Relaxed point defects in Li2BeGeTe4 (I-4)

Each is one defect in a periodic cell, named by the atoms that it adds and removes. Nearby atoms may have rearranged, and its site needn't be the most stable one. Unless it was free, the lattice is the bulk crystal's, which may come from another functional.

One interstitial H atom (Be4Ge4HLi8Te16, net moment 1 μB), relaxed in r2SCAN+rVV10 with the lattice free:
33
Lattice="6.2277 6.2771 0.0244 6.3172 -6.3666 -0.1012 -0.0657 18.8537 -11.1661" pbc="T T T"
Be 3.085 15.696 -11.199
Te 11.076 16.851 -10.351
Te 7.993 14.138 -9.962
Te 4.425 17.242 -9.861
Te 7.884 20.491 -9.86
H 3.783 11.662 -9.089
Li 6.26 9.31 -8.453
Ge 9.333 12.493 -8.465
Li 6.263 15.733 -8.412
Ge 2.968 12.77 -8.188
Te 4.67 7.626 -6.959
Te 7.665 11.175 -6.959
Te 1.382 11.28 -6.781
Te 4.687 14.1 -6.783
Li 3.067 9.434 -5.672
Be 6.145 6.263 -5.58
Li 9.287 9.44 -5.597
Be 6.209 12.6 -5.587
Te 4.806 4.729 -4.255
Te 1.371 7.826 -4.287
Te 7.528 7.807 -4.293
Te 4.828 11.026 -4.333
Li 9.34 6.173 -3.033
Ge 6.257 3.046 -2.892
Ge 6.18 9.438 -2.773
Li 3.099 6.299 -2.731
Te 4.663 1.537 -1.493
Te 7.944 -1.899 -1.396
Te 7.909 4.447 -1.434
Te 10.897 1.714 -1.328
Li 6.343 6.305 -0.151
Li 6.331 -0.104 -0.054
Be 3.207 2.968 -0.142
